Relaxed structures from a DFT study of these cases:
- a Ge dangling bond (backed by three Ge) with N in place of the Ge near the interface of Al2O3 on Ge(001)
- a Ge dangling bond (backed by three Ge) near the interface of Al2O3 on Ge(001)

They can include metastable forms and reference structures, such as a clean host or a free molecule. Learned potentials proposed many of the starting structures, and made any amorphous part.

A periodic cell (Al52Ge95H3NO90, charge +1, net moment 1 μB), relaxed in r2SCAN:
241
Lattice="11.3521 0 0 0 11.3521 0 0.9681 0.4424 29.8057" pbc="T T T"
O 8.514 8.765 0.089
Ge 5.042 10.538 0.399
Ge 2.003 2.046 0.496
Ge 4.42 4.213 0.451
Ge 7.472 1.399 0.645
Ge 7.593 7.339 0.792
Ge 9.866 9.716 0.873
Ge 0.969 6.427 0.953
N 10.947 5.097 1.319
Ge 3.355 0.34 1.865
Ge 6.016 2.934 1.892
Ge 0.29 3.401 1.882
Ge 3.115 5.723 1.947
Ge 9.274 5.759 1.976
Ge 5.932 8.765 1.963
Ge 0.229 8.485 2.091
Ge 8.804 0.107 2.178
Ge 7.518 4.409 3.234
Ge 1.797 10.129 3.182
Ge 10.316 1.687 3.291
Ge 4.512 7.269 3.292
Ge 4.675 1.599 3.475
Ge 1.856 4.346 3.532
Ge 7.381 10.027 3.528
Ge 10.245 7.254 3.667
Ge 0.405 0.209 4.686
Ge 6.053 5.87 4.673
Ge 3.128 8.697 4.741
Ge 8.841 2.992 4.777
Ge 6.017 0.143 4.899
Ge 3.242 2.94 4.918
Ge 0.388 5.779 4.907
Ge 8.793 8.672 4.973
Ge 10.261 4.379 6.244
Ge 4.669 4.45 6.199
Ge 1.764 7.278 6.247
Ge 4.555 10.066 6.225
Ge 10.307 10.157 6.194
Ge 1.772 1.533 6.262
Ge 7.459 1.577 6.256
Ge 7.376 7.212 6.282
Ge 3.213 5.847 7.632
Ge 0.322 8.694 7.642
Ge 3.172 0.114 7.679
Ge 8.886 0.17 7.669
Ge 0.325 2.966 7.657
Ge 6.032 3.009 7.657
Ge 8.844 5.802 7.661
Ge 5.966 8.662 7.666
Ge 1.764 4.41 9.047
Ge 4.601 1.565 9.067
Ge 10.279 1.578 9.105
Ge 7.454 4.394 9.088
Ge 4.577 7.252 9.09
Ge 10.247 7.251 9.072
Ge 1.741 10.072 9.074
Ge 7.424 10.084 9.059
Ge 6.036 0.17 10.513
Ge 3.14 2.953 10.489
Ge 8.843 2.974 10.526
Ge 0.341 5.832 10.495
Ge 6.026 5.832 10.46
Ge 3.129 8.65 10.491
Ge 8.818 8.662 10.51
Ge 0.356 11.505 10.49
Ge 4.599 4.404 11.812
Ge 10.295 4.364 11.917
Ge 7.383 7.228 11.936
Ge 4.542 10.089 11.853
Ge 10.262 10.123 11.864
Ge 1.733 1.533 11.973
Ge 7.462 1.568 11.99
Ge 1.727 7.274 11.95
Ge 3.2 5.783 13.248
Ge 5.962 3.039 13.309
Ge 8.868 5.796 13.309
Ge 5.895 8.678 13.298
Ge 11.641 8.766 13.339
Ge 11.596 2.881 13.429
Ge 3.166 11.441 13.386
Ge 8.971 11.52 13.4
Ge 1.829 4.319 14.633
Ge 7.385 10.094 14.593
Ge 4.669 1.493 14.731
Ge 7.486 4.339 14.75
Ge 4.49 7.22 14.74
Ge 10.218 7.315 14.687
Ge 1.654 10.156 14.89
Ge 10.157 1.645 15.096
Ge 11.782 5.878 15.827
Ge 6.454 0.466 15.987
Ge 6.283 6.066 15.991
Ge 8.573 8.582 16.033
Ge 3.12 2.796 16.107
Ge 2.77 8.355 16.164
Ge 7.867 2.49 16.408
Ge 0.581 0.454 16.577
O 7.483 7.244 16.661
O 1.504 7.054 16.828
H 11.052 5.18 16.987
O 1.767 1.918 17.085
O 6.361 3.14 17.366
O 9.089 9.517 17.384
H 5.957 11.523 17.392
O 3.568 9.139 17.464
O 3.583 3.555 17.645
O 5.781 5.852 17.713
O 8.683 2.314 18.055
O 11.705 11.001 18.078
O 6.453 9.143 18.188
Al 5.227 4.236 18.404
Al 1.82 3.154 18.58
Al 0.981 6.752 18.6
Al 6.576 7.35 18.568
Al 4.762 9.174 18.696
O 1.678 5.083 18.806
Al 7.027 2.4 18.996
O 11.388 3.055 18.979
Al 8.337 9.368 18.995
O 5.762 1.253 19.194
O 1.256 8.329 19.176
O 10.735 6.201 19.329
O 8.124 7.573 19.389
Al 11.681 9.777 19.389
Al 9.848 2.21 19.547
O 5.032 7.673 19.58
O 6.571 3.943 19.721
O 4.343 4.782 19.83
O 10.047 9.158 19.834
O 4.429 10.39 19.931
Al 11.172 4.572 20.043
O 7.679 10.646 20.049
O 2.475 3.004 20.224
Al 5.995 11.286 20.226
Al 2.689 4.921 20.345
Al 9.769 7.428 20.336
O 8.084 1.883 20.354
O 10.235 0.681 20.55
O 9.743 3.727 20.689
O 1.332 10.692 20.695
Al 5.599 4.416 21.146
O 2.931 6.571 21.095
Al 3.069 10.47 21.097
O 1.038 4.958 21.284
Al 4.505 7.495 21.28
Al 8.515 11.648 21.36
Al 8.389 3.105 21.627
Al 11.588 0.428 21.658
O 5.632 6.117 21.698
O 11.143 7.366 21.721
O 8.75 6.965 21.817
Al 2.689 2.381 21.876
Al 1.373 6.603 21.943
O 3.418 0.646 22.022
O 3.48 8.985 22.013
O 6.236 11.525 21.995
O 4.536 3.294 22.069
O 6.209 8.503 22.11
O 0.929 1.889 22.316
O 7.229 4.195 22.34
Al 7.048 6.971 22.288
O 8.791 1.651 22.582
O 8.467 10.319 22.68
Al 4.877 0.598 23.072
Al 10.011 7.086 23.061
Al 6.727 9.855 23.121
O 11.241 10.867 23.155
O 2.535 3.245 23.494
O 1.684 6.691 23.607
Al 4.255 3.454 23.822
Al 3.82 9.056 23.772
O 5.075 10.37 23.868
O 7.362 6.425 23.954
Al 9.726 10.233 23.979
Al 0.859 2.678 24.051
Al 7.071 4.572 24.106
O 10.352 5.765 24.232
O 9.978 8.44 24.178
O 4.782 1.821 24.326
Al 8.827 1.816 24.297
O 10.257 2.876 24.432
O 4.402 7.586 24.395
O 5.263 4.766 24.536
O 7.334 2.747 24.578
Al 1.018 10.879 24.56
Al 12.098 5.901 24.74
O 2.549 9.965 24.677
O 7.094 9.102 24.839
O 1.293 1.204 25.034
O 8.984 11.547 25.003
O 0.84 4.215 25.193
Al 9.895 4.383 25.398
Al 7.597 7.45 25.377
Al 4.848 6.332 25.459
O 11.183 10.051 25.591
O 8.116 4.7 25.678
Al 10.685 8.237 25.944
Al 5.124 1.457 26.069
O 11.969 6.947 26.164
O 6.526 11.715 26.186
Al 7.262 3.229 26.339
Al 6.36 9.957 26.272
O 9.005 7.629 26.403
Al 3.202 10.089 26.406
O 3.688 0.537 26.474
O 6.295 6.875 26.482
O 2.743 3.058 26.636
Al 2.09 1.41 26.727
O 3.717 5.868 26.743
Al 8.343 11.66 26.742
O 5.613 2.971 26.83
O 8.463 2.127 26.928
Al 12.212 3.807 26.971
O 10.407 4.019 27.049
O 4.832 9.544 26.972
O 2.682 8.457 27.071
O 1.664 10.945 27.242
Al 2.046 6.776 27.341
O 7.858 9.95 27.326
Al 11.229 10.558 27.442
O 11.906 2.124 27.471
Al 3.43 4.315 27.588
O 9.938 11.719 27.585
O 10.669 8.894 27.659
Al 10.108 2.254 27.755
O 1.734 5.024 27.892
Al 8.935 8.666 27.92
Al 6.353 6.818 28.286
Al 3.77 8.548 28.526
O 6.308 5.176 28.886
O 7.957 7.483 28.891
H 5.526 10.466 28.872
O 2.578 1.368 29.022
Al 2.109 11.046 29.008
O 2.327 7.249 29.09
O 5.13 7.678 29.106
O 3.981 3.776 29.324
O 11.744 10.796 29.31
O 9.615 2.586 29.43
O 3.24 9.9 29.509
O 7.319 0.721 29.621

A periodic cell (Al52Ge95H3NO90), relaxed in HSE06:
241
Lattice="11.3521 0 0 0 11.3521 0 0.9681 0.4424 29.8057" pbc="T T T"
O 8.513 8.759 0.082
Ge 5.01 10.526 0.417
Ge 1.986 2.057 0.526
Ge 4.388 4.234 0.469
Ge 7.439 1.4 0.638
Ge 7.58 7.351 0.778
Ge 9.849 9.719 0.87
Ge 0.917 6.407 1.014
N 10.912 5.085 1.35
Ge 3.334 0.34 1.886
Ge 5.993 2.942 1.886
Ge 0.271 3.399 1.92
Ge 3.082 5.718 1.98
Ge 9.241 5.764 1.997
Ge 5.921 8.762 1.977
Ge 0.196 8.491 2.109
Ge 8.785 0.116 2.167
Ge 7.491 4.41 3.247
Ge 1.777 10.129 3.203
Ge 10.296 1.683 3.309
Ge 4.494 7.271 3.311
Ge 4.663 1.606 3.486
Ge 7.371 10.032 3.537
Ge 1.834 4.342 3.568
Ge 10.217 7.258 3.688
Ge 0.387 0.209 4.702
Ge 6.034 5.871 4.686
Ge 8.82 2.993 4.786
Ge 3.114 8.701 4.756
Ge 6.005 0.147 4.903
Ge 3.229 2.935 4.938
Ge 0.367 5.788 4.923
Ge 8.77 8.68 4.989
Ge 4.653 4.453 6.218
Ge 4.543 10.072 6.238
Ge 10.292 10.158 6.213
Ge 1.755 1.53 6.282
Ge 7.442 1.579 6.274
Ge 10.241 4.381 6.257
Ge 7.356 7.214 6.3
Ge 1.749 7.282 6.267
Ge 3.199 5.849 7.645
Ge 3.162 0.114 7.693
Ge 8.872 0.172 7.681
Ge 0.307 2.969 7.667
Ge 6.017 3.011 7.67
Ge 8.83 5.804 7.671
Ge 0.306 8.696 7.657
Ge 5.951 8.668 7.679
Ge 4.587 1.568 9.089
Ge 10.267 1.58 9.122
Ge 1.747 4.412 9.063
Ge 7.441 4.395 9.103
Ge 4.563 7.256 9.105
Ge 10.233 7.251 9.091
Ge 1.728 10.074 9.091
Ge 7.415 10.086 9.078
Ge 0.346 0.157 10.498
Ge 6.033 0.177 10.526
Ge 3.116 2.95 10.501
Ge 8.831 2.976 10.535
Ge 6.016 5.838 10.464
Ge 11.681 5.832 10.511
Ge 3.117 8.65 10.5
Ge 8.806 8.659 10.523
Ge 4.583 4.405 11.813
Ge 10.284 4.362 11.937
Ge 4.535 10.092 11.861
Ge 10.251 10.126 11.875
Ge 1.71 1.537 11.999
Ge 7.458 1.573 12.011
Ge 7.374 7.224 11.954
Ge 1.714 7.28 11.971
Ge 3.192 5.783 13.248
Ge 5.95 3.051 13.303
Ge 8.853 5.788 13.319
Ge 5.886 8.676 13.297
Ge 11.638 8.778 13.348
Ge 3.162 11.441 13.383
Ge 8.975 11.525 13.408
Ge 11.571 2.874 13.45
Ge 1.816 4.321 14.635
Ge 7.376 10.102 14.587
Ge 4.661 1.507 14.721
Ge 4.485 7.216 14.749
Ge 10.204 7.322 14.684
Ge 7.463 4.337 14.77
Ge 1.663 10.163 14.911
Ge 10.137 1.638 15.146
Ge 11.783 5.898 15.826
Ge 6.47 0.506 15.962
Ge 6.269 6.068 15.992
Ge 8.557 8.582 16.029
Ge 3.11 2.795 16.106
Ge 2.786 8.361 16.154
Ge 7.928 2.495 16.373
Ge 0.582 0.442 16.558
O 7.465 7.253 16.662
O 1.515 7.064 16.817
H 11.058 5.215 17.001
O 1.771 1.912 17.078
O 6.377 3.146 17.369
O 9.091 9.502 17.379
H 5.972 11.514 17.354
O 3.595 9.121 17.462
O 3.582 3.546 17.643
O 5.789 5.849 17.717
O 8.705 2.337 18.043
O 11.717 10.984 18.061
O 6.47 9.147 18.206
Al 5.249 4.224 18.398
Al 1.84 3.148 18.572
Al 0.989 6.749 18.584
Al 6.593 7.35 18.556
Al 4.778 9.168 18.695
O 1.689 5.085 18.801
Al 7.045 2.398 18.965
O 11.408 3.058 18.974
Al 8.353 9.359 18.988
O 5.793 1.242 19.183
O 1.261 8.318 19.175
O 10.747 6.198 19.321
O 8.139 7.567 19.387
Al 11.697 9.773 19.369
Al 9.863 2.219 19.532
O 5.05 7.669 19.578
O 6.586 3.926 19.732
O 4.358 4.77 19.825
O 10.065 9.151 19.825
O 4.451 10.384 19.93
Al 11.192 4.572 20.026
O 7.71 10.644 20.042
O 2.486 3.005 20.223
Al 6.026 11.276 20.206
O 8.11 1.878 20.327
Al 2.702 4.921 20.331
Al 9.785 7.425 20.327
O 10.266 0.692 20.549
O 9.756 3.733 20.669
O 1.357 10.684 20.686
Al 5.608 4.412 21.138
O 2.946 6.567 21.091
Al 3.094 10.463 21.093
O 1.054 4.955 21.27
Al 4.521 7.492 21.275
Al 8.549 11.658 21.334
Al 11.619 0.422 21.65
Al 8.389 3.113 21.59
O 5.642 6.112 21.694
O 11.153 7.354 21.711
O 8.765 6.967 21.817
Al 2.712 2.38 21.871
Al 1.384 6.595 21.928
O 3.441 0.643 22.012
O 3.504 8.985 22.02
O 6.256 11.511 21.978
O 4.553 3.287 22.067
O 6.229 8.491 22.093
O 0.96 1.878 22.318
O 7.244 4.204 22.324
Al 7.061 6.96 22.278
O 8.799 1.666 22.555
O 8.5 10.327 22.65
Al 4.902 0.591 23.054
Al 10.03 7.084 23.053
Al 6.756 9.855 23.075
O 11.282 10.861 23.152
O 2.558 3.237 23.493
O 1.674 6.681 23.592
Al 4.277 3.441 23.816
Al 3.855 9.056 23.783
O 5.112 10.365 23.845
O 7.367 6.417 23.946
Al 9.754 10.232 23.945
Al 0.884 2.669 24.046
Al 7.08 4.571 24.088
O 10.359 5.766 24.233
O 10.01 8.444 24.164
O 4.794 1.805 24.316
Al 8.848 1.821 24.269
O 10.281 2.874 24.41
O 4.4 7.563 24.381
O 7.35 2.747 24.536
O 5.271 4.757 24.539
Al 1.049 10.872 24.568
Al 12.101 5.9 24.735
O 2.581 9.962 24.696
O 7.139 9.094 24.784
O 1.315 1.201 25.037
O 9.023 11.548 24.962
O 0.853 4.214 25.182
Al 9.904 4.371 25.379
Al 7.594 7.444 25.364
Al 4.847 6.327 25.462
O 11.212 10.043 25.59
O 8.128 4.686 25.654
Al 10.687 8.241 25.93
Al 5.144 1.442 26.059
O 6.57 11.73 26.127
O 11.985 6.962 26.151
Al 6.394 9.976 26.184
Al 7.281 3.206 26.293
O 9.007 7.623 26.383
Al 3.242 10.085 26.426
O 3.7 0.554 26.505
O 6.293 6.876 26.476
Al 2.097 1.412 26.734
O 2.735 3.068 26.663
Al 8.376 11.655 26.689
O 5.651 2.943 26.814
O 3.709 5.871 26.753
O 4.874 9.558 26.823
O 8.501 2.119 26.858
Al 12.213 3.803 26.957
O 10.414 4.017 27.031
O 2.692 8.468 27.139
Al 2.036 6.781 27.343
O 7.875 9.957 27.269
O 1.675 10.95 27.252
Al 11.236 10.551 27.433
O 11.906 2.125 27.464
Al 3.397 4.335 27.615
O 10.655 8.892 27.643
O 9.95 11.716 27.56
Al 10.109 2.248 27.737
O 1.71 5.038 27.884
Al 8.921 8.668 27.891
Al 6.302 6.863 28.284
Al 3.62 8.484 28.678
O 6.252 5.232 28.908
O 7.92 7.517 28.88
H 5.494 10.431 28.894
Al 2.084 11.062 29.02
O 2.544 1.379 29.063
O 2.273 7.221 29.133
O 5.082 7.719 29.111
O 3.951 3.79 29.343
O 11.725 10.784 29.301
O 9.561 2.573 29.393
O 3.183 9.908 29.572
O 7.274 0.717 29.651

A periodic cell (Al52Ge95H3NO90, charge -1, net moment 1 μB), relaxed in HSE06:
241
Lattice="11.3521 0 0 0 11.3521 0 0.9681 0.4424 29.8057" pbc="T T T"
O 8.497 8.752 0.071
Ge 5.015 10.542 0.421
Ge 1.996 2.055 0.526
Ge 4.386 4.243 0.472
Ge 7.435 1.406 0.643
Ge 7.543 7.348 0.791
Ge 9.837 9.705 0.873
Ge 0.909 6.4 1.02
N 10.915 5.078 1.304
Ge 3.328 0.326 1.879
Ge 5.987 2.947 1.894
Ge 0.25 3.377 1.863
Ge 9.221 5.742 1.921
Ge 3.072 5.716 1.991
Ge 5.897 8.778 1.97
Ge 0.178 8.475 2.124
Ge 8.779 0.112 2.17
Ge 7.487 4.43 3.236
Ge 1.763 10.124 3.206
Ge 10.303 1.676 3.306
Ge 4.488 7.274 3.312
Ge 4.648 1.6 3.482
Ge 1.807 4.307 3.544
Ge 7.357 10.031 3.536
Ge 10.165 7.22 3.665
Ge 0.373 0.198 4.706
Ge 6.02 5.864 4.684
Ge 8.809 2.992 4.769
Ge 3.096 8.691 4.755
Ge 5.995 0.149 4.903
Ge 3.22 2.937 4.936
Ge 0.347 5.774 4.897
Ge 8.764 8.674 4.983
Ge 10.23 4.373 6.249
Ge 4.641 4.452 6.224
Ge 4.53 10.066 6.233
Ge 10.282 10.149 6.218
Ge 1.747 1.525 6.279
Ge 7.435 1.581 6.269
Ge 7.344 7.21 6.295
Ge 1.729 7.266 6.256
Ge 3.175 5.837 7.641
Ge 8.86 0.168 7.678
Ge 0.298 2.965 7.664
Ge 6.006 3.006 7.669
Ge 8.82 5.799 7.667
Ge 0.29 8.677 7.654
Ge 5.939 8.663 7.677
Ge 3.152 11.461 7.692
Ge 4.578 1.563 9.09
Ge 10.255 1.574 9.121
Ge 1.733 4.407 9.069
Ge 7.431 4.389 9.102
Ge 4.545 7.248 9.099
Ge 10.223 7.241 9.096
Ge 1.715 10.063 9.086
Ge 7.403 10.083 9.077
Ge 6.022 0.171 10.529
Ge 3.104 2.942 10.501
Ge 8.825 2.974 10.538
Ge 6.004 5.835 10.461
Ge 11.668 5.824 10.52
Ge 3.107 8.646 10.501
Ge 8.794 8.653 10.521
Ge 11.689 11.502 10.496
Ge 4.572 4.401 11.811
Ge 10.274 4.358 11.949
Ge 4.525 10.088 11.865
Ge 10.241 10.12 11.875
Ge 1.7 1.531 12.004
Ge 7.448 1.569 12.012
Ge 7.363 7.221 11.955
Ge 1.704 7.275 11.974
Ge 5.944 3.052 13.303
Ge 3.184 5.779 13.251
Ge 8.839 5.783 13.322
Ge 5.876 8.671 13.298
Ge 11.631 8.776 13.352
Ge 3.153 11.438 13.386
Ge 8.965 11.519 13.409
Ge 11.561 2.868 13.457
Ge 1.809 4.317 14.64
Ge 7.365 10.098 14.59
Ge 4.655 1.506 14.72
Ge 10.194 7.317 14.684
Ge 7.458 4.33 14.777
Ge 4.481 7.209 14.753
Ge 1.659 10.159 14.917
Ge 10.135 1.625 15.152
Ge 11.775 5.896 15.83
Ge 6.464 0.508 15.963
Ge 6.266 6.063 15.998
Ge 8.553 8.581 16.029
Ge 3.108 2.795 16.109
Ge 2.786 8.359 16.158
Ge 7.946 2.483 16.372
Ge 0.584 0.437 16.566
O 7.459 7.252 16.672
O 1.507 7.064 16.824
H 11.055 5.214 17.01
O 1.774 1.911 17.089
H 5.957 11.497 17.346
O 6.386 3.147 17.377
O 9.094 9.497 17.381
O 3.596 9.114 17.471
O 3.585 3.544 17.649
O 5.788 5.849 17.726
O 8.714 2.334 18.052
O 11.723 10.983 18.075
O 6.475 9.15 18.216
Al 5.257 4.22 18.403
Al 1.85 3.147 18.577
Al 0.992 6.75 18.586
Al 6.599 7.35 18.557
Al 4.782 9.167 18.701
O 1.695 5.087 18.809
Al 7.055 2.404 18.969
O 11.417 3.059 18.983
Al 8.359 9.36 18.99
O 5.8 1.253 19.196
O 1.268 8.315 19.187
O 10.753 6.198 19.326
O 8.145 7.568 19.391
Al 11.706 9.772 19.379
Al 9.871 2.221 19.539
O 5.056 7.671 19.586
O 6.598 3.932 19.736
O 4.366 4.766 19.832
O 10.072 9.151 19.829
O 4.461 10.388 19.934
Al 11.203 4.574 20.031
O 7.722 10.649 20.041
O 2.494 3.007 20.231
Al 6.037 11.28 20.205
O 8.12 1.883 20.335
Al 2.711 4.924 20.336
Al 9.793 7.426 20.331
O 10.277 0.696 20.558
O 9.767 3.736 20.677
O 1.368 10.685 20.695
Al 5.62 4.414 21.143
O 2.958 6.569 21.098
Al 3.106 10.467 21.102
O 1.063 4.96 21.276
Al 4.532 7.496 21.286
Al 8.555 11.664 21.341
Al 8.401 3.115 21.6
Al 11.631 0.426 21.66
O 5.652 6.114 21.698
O 11.163 7.359 21.713
O 8.777 6.968 21.819
Al 2.726 2.383 21.879
Al 1.394 6.601 21.931
O 3.458 0.648 22.014
O 3.516 8.99 22.027
O 6.279 11.521 21.975
O 4.569 3.286 22.074
O 6.247 8.494 22.086
O 0.975 1.88 22.327
O 7.257 4.213 22.326
Al 7.073 6.961 22.28
O 8.811 1.67 22.564
O 8.518 10.329 22.649
Al 4.923 0.597 23.052
Al 10.042 7.089 23.058
Al 6.776 9.855 23.072
O 11.298 10.867 23.161
O 2.573 3.241 23.498
O 1.681 6.687 23.595
Al 4.292 3.44 23.824
Al 3.872 9.065 23.794
O 5.133 10.368 23.832
O 7.382 6.422 23.947
Al 9.769 10.235 23.952
Al 0.9 2.673 24.059
Al 7.091 4.578 24.09
O 10.37 5.77 24.235
O 10.023 8.447 24.167
O 4.807 1.803 24.321
Al 8.861 1.827 24.281
O 10.295 2.881 24.413
O 4.412 7.555 24.357
O 7.36 2.756 24.531
O 5.284 4.761 24.539
Al 1.062 10.883 24.584
Al 12.111 5.908 24.741
O 2.594 9.971 24.7
O 7.166 9.095 24.772
O 9.037 11.55 24.963
O 1.33 1.21 25.054
O 0.866 4.222 25.184
Al 9.915 4.377 25.382
Al 7.609 7.446 25.37
Al 4.855 6.335 25.46
O 11.219 10.05 25.594
O 8.139 4.692 25.654
Al 10.692 8.249 25.939
O 6.592 0.387 26.12
Al 5.158 1.44 26.067
O 11.996 6.975 26.151
Al 6.423 9.984 26.168
Al 7.293 3.211 26.291
O 9.018 7.628 26.391
Al 3.258 10.092 26.433
O 3.713 0.561 26.519
O 6.299 6.879 26.468
O 2.743 3.08 26.669
O 3.713 5.881 26.745
O 4.893 9.555 26.741
Al 8.393 11.66 26.693
Al 2.114 1.421 26.77
O 8.526 2.126 26.833
O 5.668 2.943 26.811
Al 12.223 3.812 26.961
O 10.425 4.03 27.032
O 2.705 8.482 27.151
Al 2.044 6.793 27.346
O 7.895 9.962 27.26
O 1.681 10.956 27.259
Al 11.245 10.556 27.447
O 11.911 2.139 27.472
Al 3.401 4.349 27.623
O 10.666 8.897 27.648
O 9.962 11.725 27.564
Al 10.117 2.259 27.744
O 1.715 5.053 27.878
Al 8.931 8.674 27.917
Al 6.297 6.873 28.281
Al 3.592 8.476 28.716
O 6.237 5.242 28.899
O 7.904 7.526 28.873
H 5.502 10.444 28.898
O 2.555 1.385 29.038
Al 2.083 11.07 29.033
O 2.271 7.226 29.134
O 5.077 7.738 29.095
O 3.956 3.799 29.333
O 11.725 10.786 29.309
O 9.549 2.583 29.387
O 7.28 0.726 29.632
O 3.183 9.917 29.583
